Relaxed surfaces of CdCr2Te4 (Fd-3m)

Miller indices refer to the conventional cell with roughly a = 11.6 Å. A slab's termination, or an adsorbate's site, needn't be the most stable one. Unless it was free, the lattice is the bulk crystal's, which may come from another functional.

A (100) slab (8 Cd, 16 Cr and 32 Te atoms, net moment 48.1 μB), relaxed in r2SCAN with the first 26 atoms held:
56
Lattice="8.2532 0 0 0 16.5064 0 0 0 26.0518" pbc="T T F"
Te 1.833 2.063 11.404
Te 6.42 2.063 11.404
Te 1.833 10.316 11.404
Te 6.42 10.316 11.404
Cr 0 0 11.567
Cr 0 4.127 11.567
Cr 0 8.253 11.567
Cr 0 12.38 11.567
Te 1.833 6.19 11.73
Te 6.42 6.19 11.73
Te 1.833 14.443 11.73
Te 6.42 14.443 11.73
Cd 4.127 2.063 13.026
Cd 4.127 10.316 13.026
Te 0 4.357 14.322
Te 0 8.023 14.322
Te 0 12.61 14.322
Te 0 16.276 14.322
Cr 2.063 6.19 14.485
Cr 6.19 6.19 14.485
Cr 2.063 14.443 14.485
Cr 6.19 14.443 14.485
Te 4.127 4.357 14.648
Te 4.127 8.023 14.648
Te 4.127 12.61 14.648
Te 4.127 16.276 14.648
Te 4.127 0.355 8.378
Te 4.127 3.914 8.351
Te 4.127 8.465 8.351
Te 4.127 12.025 8.378
Te 0 0.521 8.494
Te 0 11.859 8.494
Cr 2.126 2.189 8.801
Cr 6.127 2.189 8.801
Te 0 3.992 8.78
Te 0 8.388 8.78
Cr 2.126 10.191 8.801
Cr 6.127 10.191 8.801
Cd 0 14.443 9.119
Cd 4.127 14.443 9.838
Cd 4.127 6.19 9.999
Cd 0 2.132 16.135
Cd 0 10.248 16.135
Cr 4.127 0.211 17.287
Cr 4.127 4.193 17.267
Te 2.262 6.19 17.268
Te 5.991 6.19 17.268
Cr 4.127 8.187 17.267
Cr 4.127 12.169 17.287
Te 2.467 14.443 17.328
Te 5.786 14.443 17.328
Te 2.335 2.133 17.739
Te 5.918 2.133 17.739
Te 2.335 10.247 17.739
Te 5.918 10.247 17.739
Cd 0 14.443 18.188

A (111) slab (8 Cd, 16 Cr and 32 Te atoms, net moment 48.6 μB), relaxed in r2SCAN:
56
Lattice="8.2532 0 0 0 14.2949 0 0 0 27.8574" pbc="T T F"
Cr 6.19 3.465 7.573
Te 2.063 8.811 8.73
Cd 2.063 6.174 8.948
Te 0.322 11.838 8.851
Te 3.805 11.838 8.851
Te 4.297 4.596 9.017
Te 8.083 4.596 9.017
Te 6.19 8.339 9.018
Te 2.063 1.206 9.134
Te 6.19 1.316 9.079
Cd 6.19 12.817 9.604
Cr 0.003 9.574 10.433
Cr 4.123 9.574 10.433
Cr 6.19 5.999 10.535
Cr 2.063 13.122 10.546
Cr 0.027 2.336 10.627
Cr 4.1 2.336 10.627
Te 2.063 10.722 11.909
Te 6.19 3.586 12.007
Te 4.336 7.322 12.061
Te 8.043 7.322 12.061
Te 6.19 10.483 12.077
Te 0.243 0.11 12.209
Te 3.883 0.11 12.209
Te 2.063 3.291 12.207
Cd 2.063 5.983 13.073
Cd 6.19 13.095 13.18
Cr 6.19 8.348 13.853
Cr 2.063 1.182 14.004
Cd 2.063 10.729 14.677
Cd 6.19 3.547 14.785
Te 4.37 9.42 15.648
Te 8.01 9.42 15.648
Te 6.19 6.239 15.65
Te 0.21 2.208 15.796
Te 3.917 2.208 15.796
Te 2.063 13.341 15.78
Te 2.063 5.944 15.85
Te 6.19 13.103 15.949
Cr 4.153 7.194 17.23
Cr 8.227 7.194 17.23
Cr 2.063 3.531 17.323
Cr 6.19 10.703 17.311
Cr 4.13 14.251 17.424
Cr 8.25 14.251 17.424
Cd 2.063 11.007 18.253
Te 6.19 8.324 18.723
Te 2.063 1.191 18.84
Te 0.17 4.934 18.841
Te 3.957 4.934 18.841
Te 2.063 8.214 18.778
Cd 6.19 3.356 18.909
Te 4.448 11.987 19.007
Te 7.931 11.987 19.007
Te 6.19 0.719 19.127
Cr 2.063 6.065 20.284

A (100) slab (4 Cd, 8 Cr and 16 Te atoms, net moment 24.2 μB), relaxed in r2SCAN with the first 14 atoms held:
28
Lattice="8.2532 0 0 0 8.2532 0 0 0 24.7556" pbc="T T F"
Cd 2.063 4.127 10.108
Te 6.19 1.833 11.404
Te 6.19 6.42 11.404
Cr 0 0 11.567
Cr 4.127 0 11.567
Te 2.063 1.833 11.73
Te 2.063 6.42 11.73
Cd 6.19 4.127 13.026
Te 0.23 0 14.322
Te 3.896 0 14.322
Cr 2.063 2.063 14.485
Cr 2.063 6.19 14.485
Te 0.23 4.127 14.648
Te 3.896 4.127 14.648
Cd 2.063 0 7.847
Te 4.337 4.127 8.318
Te 8.043 4.127 8.318
Te 4.527 0 8.698
Te 7.853 0 8.698
Cr 6.19 2.227 8.74
Cr 6.19 6.026 8.74
Cd 6.19 0 16.169
Te 2.063 2.284 17.249
Cr 0.007 4.127 17.244
Cr 4.119 4.127 17.244
Te 2.063 5.97 17.249
Te 6.19 2.383 17.676
Te 6.19 5.87 17.676

A (311) slab (6 Cd, 12 Cr and 24 Te atoms, net moment 36 μB), relaxed in r2SCAN with the first 17 atoms held:
42
Lattice="8.2532 0 0 -4.1266 13.6864 0 0 0 24.9375" pbc="T T F"
Te 0.23 8.779 10.709
Te 3.896 8.779 10.709
Te 2.063 2.144 10.807
Te 6.19 2.005 11.102
Cd -2.063 13.064 11.296
Cr 0 3.733 11.736
Cr 4.127 3.733 11.736
Cr 2.063 10.576 11.736
Cd -2.063 8.087 12.176
Te 2.063 5.46 12.371
Te 6.19 5.321 12.665
Te 0.23 12.373 12.763
Te 3.896 12.373 12.763
Cr 6.19 0.622 13.496
Te -0.23 2.558 14.228
Te 4.357 2.558 14.228
Te 2.063 9.609 14.327
Te 3.627 1.585 6.918
Te -2.05 8.707 7.006
Te 2.093 8.317 7.549
Cd 6.33 6.309 8.228
Cr 0.018 9.958 8.341
Cr 4.164 9.986 8.349
Cr 2.339 3.24 8.396
Cd 5.252 0.599 8.849
Te -2.016 11.75 8.779
Te 2.041 11.628 9.124
Te 0.272 4.902 9.191
Te 4.037 5.08 9.299
Cr 2.071 6.895 9.966
Te -1.971 9.567 14.532
Cd 1.859 6.73 14.994
Cd 2.06 1.28 15.179
Cr 6.112 4.466 15.19
Cr 0.069 11.313 15.176
Cr 4.128 11.182 15.295
Te 2.087 12.962 15.95
Cr 5.62 7.8 16.416
Te 4.064 5.679 16.491
Te -0.479 6.137 16.483
Te -1.995 12.595 16.466
Te 4.264 9.677 17.539

A (110) slab (6 Cd, 12 Cr and 24 Te atoms, net moment 36 μB), relaxed in r2SCAN with the first 14 atoms held:
42
Lattice="8.2532 0 0 0 11.6718 0 0 0 24.9267" pbc="T T F"
Cr 0 0 11.317
Cr 4.127 0 11.317
Te 4.357 2.755 11.317
Te 8.023 2.755 11.317
Cd 2.063 4.377 11.317
Cd 6.19 7.295 11.317
Te 0.23 8.917 11.317
Te 3.896 8.917 11.317
Te 6.19 0.163 13.15
Te 2.063 11.509 13.15
Cr 6.19 2.918 13.38
Cr 2.063 8.754 13.38
Te 6.19 5.673 13.61
Te 2.063 5.999 13.61
Te 4.419 3.194 7.046
Te 7.961 3.194 7.046
Te 0.292 8.478 7.046
Te 3.834 8.478 7.046
Cr 0 5.836 7.467
Cr 4.127 5.836 7.467
Cd 2.063 2.17 7.931
Cd 6.19 9.501 7.931
Te 6.19 5.633 9.088
Te 2.063 6.038 9.088
Cr 6.19 2.92 9.187
Cr 2.063 8.752 9.187
Te 6.19 0.146 9.472
Te 2.063 11.526 9.472
Te 4.214 3.06 15.328
Te 8.166 3.06 15.328
Te 0.087 8.612 15.328
Te 4.039 8.612 15.328
Cr 0 5.836 15.462
Cr 4.127 5.836 15.462
Cd 2.063 1.088 15.726
Cd 6.19 10.584 15.726
Cr 6.19 2.952 17.058
Cr 2.063 8.72 17.058
Te 6.19 5.629 17.32
Te 2.063 6.043 17.32
Te 6.19 0.511 17.951
Te 2.063 11.16 17.951

A (211) slab (10 Cd, 20 Cr and 40 Te atoms, net moment 60.2 μB), relaxed in r2SCAN with the first 22 atoms held:
70
Lattice="8.2532 0 0 0 20.2161 0 0 0 26.2924" pbc="T T F"
Te 6.19 4.96 11.689
Cr 2.063 0 11.955
Te 2.063 4.772 11.955
Cd 2.063 7.581 11.955
Cr 6.19 10.108 11.955
Cd 2.063 12.635 11.955
Te 2.063 15.444 11.955
Te 6.19 15.256 12.221
Te 0.23 1.779 13.013
Te 3.896 1.779 13.013
Cr 0 16.847 13.146
Cr 4.127 16.847 13.146
Te 4.357 11.699 13.279
Te 8.023 11.699 13.279
Te 2.063 18.437 14.072
Cd 6.19 0.842 14.337
Cr 2.063 3.369 14.337
Cd 6.19 5.896 14.337
Te 6.19 8.705 14.337
Cr 6.19 13.477 14.337
Te 6.19 18.249 14.337
Te 2.063 8.517 14.603
Te 2.063 9.232 6.941
Cr 6.19 3.68 7.47
Te 6.19 8.634 7.475
Cd 2.063 6.715 7.834
Te 0.313 15.385 8.131
Te 3.813 15.385 8.131
Te 4.21 5.087 8.538
Te 8.17 5.087 8.538
Cr 4.134 10.15 8.56
Cr 8.246 10.15 8.56
Te 2.063 11.816 9.26
Cd 6.19 14.643 9.419
Te 6.19 1.974 9.534
Cr 6.19 6.788 9.571
Te 6.19 11.65 9.598
Cr 2.063 16.678 9.61
Te 2.063 1.745 9.79
Cd 6.19 19.513 10.068
Te 4.37 8.518 10.663
Te 8.01 8.518 10.663
Cr 0.046 3.36 10.759
Cr 4.08 3.36 10.759
Te 0.282 18.404 10.864
Te 3.845 18.404 10.864
Te 4.343 15.219 15.363
Te 8.037 15.219 15.363
Te 0.271 5.01 15.607
Te 3.856 5.01 15.607
Cr 4.144 10.105 15.574
Cr 8.236 10.105 15.574
Cd 2.063 13.847 16.03
Te 6.19 11.733 16.509
Cr 2.063 6.784 16.732
Cr 6.19 16.713 16.667
Te 2.063 1.89 16.754
Cd 2.063 19.164 16.798
Te 2.063 11.358 16.946
Cr 6.19 19.509 16.928
Te 6.19 1.901 16.963
Cr 0.059 3.478 17.79
Cr 4.068 3.478 17.79
Te 0.21 8.484 17.801
Te 3.917 8.484 17.801
Cd 6.19 6.97 18.069
Te 4.336 18.132 18.138
Te 8.044 18.132 18.138
Te 2.063 4.956 18.867
Te 6.19 4.491 19.242
